Relaxed structures: Ag3VSe4

One point defect at a time was put into Ag3VSe4: V vacancy; Se-on-Ag antisite; Ag interstitial. The perfect cell has 32 atoms. Its lattice was held, and the atoms relaxed.

A neutral V vacancy in Ag3VSe4 (P-43m), 32-atom cell, relaxed in r2SCAN:
{"group": "I-43m", "cell": {"a": 12.323}, "sites": [["Ag", "12d", 0, 0.25, 0.5], ["Ag", "12e", 0, 0, 0.1835], ["Se", "8c", 0.142, 0.142, 0.142], ["Se", "24g", 0.1043, 0.1043, 0.6187], ["V", "6b", 0, 0, 0.5]]}

A neutral V vacancy in Ag3VSe4 (P-43m), 32-atom cell, relaxed in PBEsol:
{"group": "I-43m", "cell": {"a": 12.078}, "sites": [["Ag", "12d", 0, 0.25, 0.5], ["Ag", "12e", 0, 0, 0.186], ["Se", "8c", 0.1437, 0.1437, 0.1437], ["Se", "24g", 0.1055, 0.1055, 0.6227], ["V", "6b", 0, 0, 0.5]]}

A neutral Se-on-Ag antisite in Ag3VSe4 (P-43m), 32-atom cell, spin-polarized, relaxed in r2SCAN:
32
Lattice="0 -8.714 -6.1617 0 8.714 -6.1617 8.714 0 6.1617" pbc="T T T"
Se 1.949 0.164 -10.673
Ag 2.041 2.258 -9.086
Se 0.022 -1.951 -8.082
Se 0.001 1.586 -7.636
Ag 4.212 -4.318 -6.137
Se 1.854 0.105 -4.629
Se 6.231 -4.38 -4.51
Se 6.727 0.156 -4.519
Se 2.488 4.48 -4.46
Se 2.333 -4.31 -4.376
Se 6.345 4.33 -4.296
Ag 6.514 -2.117 -3.302
Ag 2.285 -1.995 -3.192
V 8.697 0.041 -3.187
Ag 2.257 2.212 -3.241
Ag 2.358 6.729 -3.162
V 4.32 -4.321 -3.078
V 0.131 0.078 -3.071
V 4.371 4.412 -3.022
Ag 6.558 -6.355 -2.883
Ag 6.598 2.169 -2.83
Se 4.413 -2.368 -1.757
Se 4.31 -6.243 -1.657
Se 0.082 -1.871 -1.744
Se 0.09 2.04 -1.744
Se 4.298 2.461 -1.672
Se 4.413 6.374 -1.652
Ag 8.688 -8.636 -0.041
Ag 4.489 -4.27 0.033
Se 7.652 -1.849 0.339
Se 7 0.145 1.553
Ag 6.539 -2.024 3.069

A neutral Se-on-Ag antisite in Ag3VSe4 (P-43m), 32-atom cell, spin-polarized, relaxed in PBEsol:
32
Lattice="0 -8.5403 -6.0389 0 8.5403 -6.0389 8.5403 0 6.0389" pbc="T T T"
Se 1.969 0.167 -10.475
Ag 2.003 2.21 -8.886
Se 0.002 -2.033 -7.971
Se 0.004 1.504 -7.429
Ag 0.004 -8.393 -6.068
Ag 4.098 -4.232 -6.015
Se 6.123 -4.299 -4.46
Se 1.786 0.122 -4.55
Se 6.561 0.169 -4.472
Se 2.427 4.382 -4.417
Se 2.221 -4.21 -4.297
Se 6.295 4.25 -4.242
Ag 6.347 -2.065 -3.273
Ag 2.209 -1.942 -3.094
V 8.532 0.009 -3.132
Ag 2.195 2.184 -3.144
Ag 2.309 6.575 -3.1
V 4.225 -4.223 -3.013
V 0.083 0.124 -2.987
V 4.306 4.322 -2.97
Ag 6.405 -6.288 -2.888
Ag 6.486 2.12 -2.78
Se 4.33 -2.259 -1.694
Se 0.075 2.098 -1.664
Se 4.23 -6.144 -1.591
Se 0.067 -1.824 -1.646
Se 4.228 2.369 -1.615
Se 4.337 6.283 -1.602
Ag 4.432 -4.169 0.026
Se 7.598 -1.91 0.327
Se 6.807 0.159 1.526
Ag 6.434 -1.979 2.995

A neutral Ag interstitial in Ag3VSe4 (P-43m), 32-atom cell, spin-polarized, relaxed in r2SCAN:
{"group": "R3m", "cell": {"a": 17.428, "c": 10.672}, "sites": [["Ag", "3a", 0, 0, 0.4206], ["Ag", "9b", 0.0831, 0.1662, 0.9269], ["Ag", "9b", 0.1577, 0.0788, 0.5765], ["Ag", "18c", 0.0043, 0.25, 0.2521], ["Se", "3a", 0, 0, 0.983], ["Se", "9b", 0.0745, 0.149, 0.6858], ["Se", "9b", 0.1712, 0.3423, 0.3044], ["Se", "9b", 0.1755, 0.0878, 0.333], ["Se", "18c", 0.0205, 0.2636, 0.0102], ["V", "3a", 0, 0, 0.7592], ["V", "9b", 0.1694, 0.3388, 0.0819]]}

A neutral Ag interstitial in Ag3VSe4 (P-43m), 32-atom cell, spin-polarized, relaxed in PBEsol:
{"group": "R3m", "cell": {"a": 17.081, "c": 10.46}, "sites": [["Ag", "3a", 0, 0, 0.4298], ["Ag", "9b", 0.0831, 0.1662, 0.9247], ["Ag", "9b", 0.1609, 0.0805, 0.5796], ["Ag", "18c", 0.0028, 0.2499, 0.2513], ["Se", "3a", 0, 0, 0.9855], ["Se", "9b", 0.0765, 0.153, 0.682], ["Se", "9b", 0.1698, 0.3397, 0.3094], ["Se", "9b", 0.1738, 0.0869, 0.3331], ["Se", "18c", 0.0169, 0.2609, 0.0083], ["V", "3a", 0, 0, 0.7562], ["V", "9b", 0.1689, 0.3378, 0.0823]]}

A neutral Ag interstitial in Ag3VSe4 (P-43m), 32-atom cell, spin-polarized, relaxed in r2SCAN+D3(BJ):
{"group": "R3m", "cell": {"a": 17.204, "c": 10.535}, "sites": [["Ag", "3a", 0, 0, 0.4173], ["Ag", "9b", 0.0829, 0.1659, 0.9263], ["Ag", "9b", 0.1584, 0.0792, 0.5766], ["Ag", "18c", 0.004, 0.251, 0.2528], ["Se", "3a", 0, 0, 0.9864], ["Se", "9b", 0.0758, 0.1515, 0.684], ["Se", "9b", 0.1709, 0.3418, 0.3086], ["Se", "9b", 0.175, 0.0875, 0.3311], ["Se", "18c", 0.0173, 0.2612, 0.0095], ["V", "3a", 0, 0, 0.7587], ["V", "9b", 0.1688, 0.3375, 0.0821]]}
